Relaxed point defects in Bi2GeO5 (Cmc21)

Each is one defect in a periodic cell, named by the atoms that it adds and removes. Nearby atoms may have rearranged, and its site needn't be the most stable one. Unless it was free, the lattice is the bulk crystal's, which may come from another functional.

N in place of one O atom (Bi16Ge8NO39, charge +1), loosely relaxed in r2SCAN:
64
Lattice="-7.8612 2.7595 5.4011 7.8612 -2.7595 5.4011 0 11.0378 0" pbc="T T T"
O -0.101 3.262 1.531
O 0.106 8.743 1.539
O -1.441 0.801 2.152
O 1.585 1.043 2.243
O 1.472 6.365 2.272
O -1.562 6.529 2.294
Ge -0.003 1.729 2.496
Ge 0.008 7.26 2.575
Bi 2.608 4.269 2.721
Bi -2.566 4.445 2.743
Bi -2.725 9.777 2.773
Bi 2.639 9.842 2.895
O -3.884 2.856 3.847
O 3.952 2.888 3.964
O -3.894 5.614 3.968
O 3.885 5.555 3.961
O 3.945 8.245 3.988
O -4.007 8.352 3.981
O -4.017 11.098 3.988
N 3.972 0.102 4.103
O -0.141 2.264 4.218
O 0.045 7.832 4.283
O -1.461 4.717 4.813
O 1.347 10.324 4.842
O -6.384 12.836 4.752
O 6.428 1.955 4.865
O 1.571 4.446 4.972
O 6.309 7.154 4.96
O -6.281 7.27 4.973
O -1.657 10.003 5.082
Ge -0.032 3.789 5.199
Bi 2.494 1.523 5.317
Ge -0.038 9.36 5.266
Bi 5.43 -1.824 5.371
Bi 5.189 4.052 5.423
Bi -2.646 6.801 5.445
Bi 2.671 6.752 5.442
Bi -5.28 9.482 5.449
Bi -2.659 1.156 5.524
Bi -5.106 4.04 5.482
O 3.996 -0.015 5.606
O 3.916 2.711 6.631
O -3.911 2.701 6.726
O -3.893 5.474 6.654
O 3.922 5.469 6.697
O -3.979 8.214 6.689
O 3.98 8.21 6.666
O -3.97 10.929 6.686
O -0.142 3.246 6.912
O 0.177 8.806 6.982
O 1.577 1.015 7.547
O -1.472 0.832 7.618
O 1.515 6.382 7.623
O -1.543 6.55 7.582
Ge 0.009 1.721 7.89
Ge 0.024 7.243 7.901
Bi 2.623 4.282 8.141
Bi -2.722 9.711 8.057
Bi -2.59 4.311 8.226
Bi 2.616 9.83 8.235
O -0.027 2.271 9.613
O 0.043 7.674 9.659
Ge 0.006 3.789 10.611
Ge 0.024 9.198 10.608

N in place of one O atom (Bi16Ge8NO39, atomic moments summing to 0.7 μB), loosely relaxed in r2SCAN:
64
Lattice="-7.8612 2.7595 5.4011 7.8612 -2.7595 5.4011 0 11.0378 0" pbc="T T T"
O 0.019 3.239 1.547
O 0.009 8.791 1.534
O -1.522 0.909 2.179
O 1.523 0.897 2.18
O -1.526 6.458 2.203
O 1.527 6.464 2.217
Ge 0.004 1.703 2.546
Ge -0.003 7.259 2.505
Bi -2.667 4.31 2.7
Bi 2.641 4.317 2.705
Bi -2.652 9.814 2.693
Bi 2.666 9.816 2.692
O 3.903 0.091 3.924
O -3.93 2.84 3.92
O 3.926 2.842 3.933
O -3.917 5.606 3.931
O 3.918 5.606 3.931
O -3.941 8.366 3.936
O 3.952 8.363 3.926
O -3.898 11.123 3.926
O -0.023 7.801 4.23
N -0.008 2.103 4.375
O 6.325 1.817 4.936
O -1.527 4.594 4.901
O 1.503 4.612 4.886
O -6.352 7.36 4.914
O 6.337 7.367 4.916
O -1.528 10.13 4.915
O 1.529 10.116 4.897
O -6.335 12.874 4.903
Ge -0.005 3.771 5.224
Ge 0 9.327 5.209
Bi 5.224 -1.539 5.415
Bi -2.602 1.203 5.409
Bi 2.622 1.203 5.407
Bi -5.207 3.968 5.414
Bi 5.197 3.973 5.41
Bi -2.637 6.724 5.415
Bi 2.636 6.733 5.41
Bi -5.199 9.509 5.406
O 3.906 -0.079 6.623
O -3.915 2.68 6.626
O 3.911 2.685 6.624
O -3.923 5.445 6.633
O 3.907 5.447 6.633
O -3.939 8.216 6.639
O 3.942 8.204 6.63
O -3.897 10.962 6.619
O 0.009 8.788 6.931
O 0.015 3.36 7
O -1.5 0.961 7.542
O 1.523 0.962 7.563
O -1.527 6.461 7.611
O 1.527 6.463 7.613
Ge 0.009 1.782 7.889
Ge -0.002 7.258 7.909
Bi -2.659 4.305 8.12
Bi 2.638 4.312 8.126
Bi -2.657 9.811 8.113
Bi 2.664 9.814 8.115
O -0.005 2.255 9.633
O -0.016 7.793 9.634
Ge -0.005 3.779 10.627
Ge 0 9.321 10.609

N in place of one O atom (Bi16Ge8NO39, charge +3, atomic moments summing to 1.5 μB), loosely relaxed in r2SCAN:
64
Lattice="-7.8612 2.7595 5.4011 7.8612 -2.7595 5.4011 0 11.0378 0" pbc="T T T"
O -0.161 3.16 1.503
O -0.203 8.74 1.592
Bi 2.221 9.876 2.102
O 1.596 0.997 2.167
O 1.457 6.448 2.181
O -1.605 6.431 2.282
O -1.381 0.83 2.536
Ge 0.108 1.772 2.641
Bi -2.617 4.281 2.65
Ge -0.063 7.21 2.573
Bi 2.694 4.381 2.746
Bi -2.726 9.647 2.84
N 3.895 -0.41 3.791
O -3.918 2.796 3.879
O 3.976 2.874 3.892
O -3.899 5.549 3.9
O 3.914 5.789 3.899
O -4.016 8.239 3.96
O 4.234 9.424 3.96
O -3.981 11.036 3.98
O 0.251 2.354 4.324
O -0.026 7.759 4.293
O 6.363 1.878 4.871
O -1.517 4.596 4.859
O 6.366 7.43 4.873
O 1.288 10.259 4.873
O 1.546 4.738 4.976
O -6.305 7.247 4.97
O -1.757 9.862 5.219
Ge 0.026 3.892 5.252
Bi -5.122 4.118 5.267
Bi -2.623 6.751 5.309
Ge -0.085 9.29 5.284
O -6.327 12.712 5.289
Bi -2.689 1.23 5.395
Bi 5.207 3.948 5.446
Bi -5.303 9.417 5.402
Bi 2.575 1.108 5.486
Bi 2.611 6.699 5.483
Bi 5.663 -1.643 5.845
O -4.02 2.688 6.537
O 3.983 -0.145 6.585
O 3.905 2.671 6.624
O -3.891 5.47 6.564
O -3.896 8.228 6.632
O 3.886 5.433 6.674
O 4.081 8.195 6.689
O -3.99 10.996 6.711
O -0.048 3.372 6.977
O -0.007 8.749 7.021
O -1.418 0.846 7.414
O 1.583 1.063 7.537
O -1.501 6.398 7.582
O 1.547 6.424 7.638
Ge -0.008 1.768 7.838
Bi -2.558 9.733 7.779
Ge 0.016 7.207 7.947
Bi 2.614 4.205 8.068
Bi -2.562 4.463 8.051
Bi 2.782 9.72 8.053
O -0.072 2.243 9.58
O -0.035 7.728 9.676
Ge -0.016 3.76 10.594
Ge -0.082 9.239 10.653

N in place of one O atom (Bi16Ge8NO39, charge +2, atomic moments summing to 0.7 μB), loosely relaxed in r2SCAN:
64
Lattice="-7.8612 2.7595 5.4011 7.8612 -2.7595 5.4011 0 11.0378 0" pbc="T T T"
O -0.088 8.736 1.544
O -0.012 3.222 1.555
O 1.479 0.805 2.151
O -1.539 0.89 2.176
O 1.47 6.42 2.242
O -1.614 6.465 2.312
Ge 0.007 1.671 2.498
Ge -0.056 7.217 2.544
Bi 2.672 4.251 2.749
Bi -2.7 9.732 2.704
Bi -2.61 4.33 2.787
Bi 2.363 9.497 2.774
O -3.905 2.832 4.027
O 4.022 2.826 3.977
O -3.958 5.579 3.979
O 3.901 5.574 3.995
O -3.987 8.321 3.976
O 3.847 8.347 3.994
O -3.915 11.058 3.963
O -0.037 2.204 4.231
O 0.015 7.799 4.259
O -1.469 4.662 4.848
O 1.522 10.143 4.807
O 6.408 1.887 4.92
O -6.356 12.909 4.926
O 1.566 4.493 4.956
O -6.293 7.295 4.971
O 6.292 7.348 4.97
O -1.542 10.075 4.976
Ge -0.007 3.762 5.176
Ge 0.02 9.324 5.233
Bi -2.559 1.062 5.431
Bi -5.191 4.054 5.429
Bi -2.702 6.838 5.372
Bi -5.274 9.484 5.445
Bi 5.28 -1.662 5.502
Bi 5.183 4.032 5.477
Bi 2.593 6.699 5.455
Bi 2.632 1.313 5.567
O 3.924 -0.083 6.54
O 3.894 2.722 6.693
O -3.746 2.792 6.739
O -3.883 5.507 6.66
O 3.883 5.453 6.703
O -3.967 8.248 6.681
O 3.93 8.175 6.68
O -3.968 10.995 6.681
O -0.083 3.26 6.914
O 0.165 8.873 6.965
O 1.589 1.057 7.539
O -1.427 0.803 7.572
O -1.551 6.688 7.619
O 1.484 6.423 7.654
Ge -0.002 1.744 7.894
Ge 0.038 7.354 7.938
N -3.893 2.743 8.092
Bi -2.376 4.611 8.113
Bi -2.72 9.792 8.144
Bi 2.587 4.274 8.151
Bi 2.721 9.801 8.192
O 0.029 2.25 9.628
O 0.004 7.824 9.669
Ge 0.022 3.767 10.642
Ge -0.012 9.342 10.646

N in place of one O atom (Bi36Ge18NO89, charge -1), relaxed in r2SCAN:
144
Lattice="7.8612 8.2784 -5.4011 -7.8612 8.2784 5.4011 7.8612 -2.7595 10.8023" pbc="T T T"
O 6.317 9.222 -3.183
Bi 5.192 7.069 -2.691
O 3.921 5.592 -1.46
O 3.925 8.355 -1.458
O 3.917 11.111 -1.452
O 1.524 4.609 -0.473
O 6.306 7.354 -0.474
O 9.357 7.356 -0.487
O 1.512 10.123 -0.483
Ge 7.836 6.56 -0.185
Bi 2.648 6.741 0.008
Bi 5.193 9.507 0.018
Bi 2.654 12.276 0.026
Bi 5.209 3.954 0.052
O 3.92 5.463 1.244
O 3.93 8.216 1.243
O 3.908 10.972 1.244
O 3.961 13.721 1.236
O 3.9 2.695 1.252
O 7.876 6.06 1.548
O -0.018 8.788 1.539
O -0.066 14.292 1.529
O -0.016 3.28 1.558
O 1.507 0.946 2.205
O 6.308 3.786 2.224
O -1.537 6.455 2.204
O 1.517 6.461 2.208
O 6.319 9.213 2.23
O -1.539 11.962 2.209
O 1.507 11.973 2.22
O 9.38 9.191 2.3
Ge -0.017 1.739 2.513
Ge 7.856 4.526 2.519
Ge -0.011 7.252 2.504
Ge 7.855 9.991 2.54
Ge -0.019 12.773 2.513
Bi 5.169 1.46 2.742
Bi -2.664 4.305 2.711
Bi 2.656 4.295 2.711
Bi 5.193 7.055 2.712
Bi 10.488 7.09 2.711
Bi -2.669 9.826 2.702
Bi 2.633 9.818 2.711
Bi 5.217 12.567 2.727
O 3.937 2.859 3.941
O -3.937 5.586 3.938
O 3.911 5.597 3.939
O 11.776 5.588 3.949
O -3.947 8.341 3.918
O 3.919 8.339 3.94
O -3.938 11.096 3.94
O 3.913 11.084 3.938
O 3.922 13.809 3.949
N 3.947 0.048 3.974
O -0.023 2.26 4.241
O -0.008 7.778 4.231
O -0.035 13.308 4.241
O 7.886 5.051 4.252
O 7.852 10.517 4.269
O 6.336 1.839 4.947
O -1.526 4.579 4.925
O 1.518 4.589 4.932
O -6.361 7.346 4.897
O 6.325 7.356 4.927
O -1.532 10.104 4.909
O 1.514 10.108 4.904
O 6.318 12.829 4.908
O 9.386 7.366 4.968
Ge 7.86 1.035 5.232
Ge -0.001 3.778 5.228
Ge 7.854 6.57 5.237
Ge -0.007 9.305 5.208
Bi 2.67 1.234 5.355
Bi 5.226 3.982 5.401
Bi 10.522 3.992 5.399
Bi -2.66 6.735 5.411
Bi 2.645 6.743 5.406
Bi 13.055 6.747 5.398
Bi -5.217 9.501 5.398
Bi 5.187 9.515 5.403
Bi 10.504 9.503 5.41
Bi 2.655 12.29 5.398
O 3.958 2.712 6.632
O 11.786 2.707 6.641
O 3.923 5.467 6.633
O 11.784 5.47 6.641
O -3.942 8.216 6.599
O 3.917 8.231 6.637
O 3.918 10.999 6.628
O 3.877 13.785 6.635
O 3.91 -0.025 6.701
O 11.783 8.232 6.656
O 0.025 8.758 6.926
O 7.865 0.491 6.955
O -0.001 3.238 6.954
O 7.847 6.03 6.962
O 7.862 11.544 6.952
O 6.331 3.699 7.628
O 9.386 3.703 7.625
O 1.524 6.438 7.635
O -1.53 6.45 7.626
O 6.328 9.208 7.607
O 9.379 9.219 7.627
O 1.512 11.987 7.629
Ge 7.856 4.492 7.924
Ge -0.001 7.244 7.92
Ge 7.848 10.011 7.919
Bi 5.189 1.527 8.098
Bi 10.515 1.551 8.117
Bi 2.657 4.291 8.094
Bi -5.218 7.094 8.147
Bi 5.189 7.067 8.1
Bi 10.504 7.076 8.114
Bi 2.647 9.851 8.106
Bi 5.198 12.645 8.076
O 3.921 2.817 9.335
O 3.912 5.581 9.33
O 3.916 8.343 9.335
O 3.927 11.112 9.335
O 3.919 0.065 9.373
O -0.008 7.796 9.64
O 7.835 10.535 9.646
O 7.891 -0.48 9.671
O 7.861 5.025 9.653
O 6.329 1.838 10.334
O 1.521 4.576 10.319
O 6.319 7.351 10.313
O 1.528 10.105 10.33
O 6.312 12.873 10.31
Ge 7.86 1.052 10.633
Ge -0.011 3.784 10.619
Ge 7.85 6.562 10.615
Ge 7.836 12.072 10.61
Bi 5.201 3.974 10.797
Bi 2.642 6.734 10.8
Bi -2.726 6.835 10.75
Bi 5.191 9.504 10.803
O 3.932 2.706 12.039
O 3.914 5.46 12.027
O 3.916 8.223 12.036
O 1.507 6.443 13.02
O -1.564 6.484 13.137
Ge -0.013 7.247 13.349
Bi 2.641 4.304 13.505
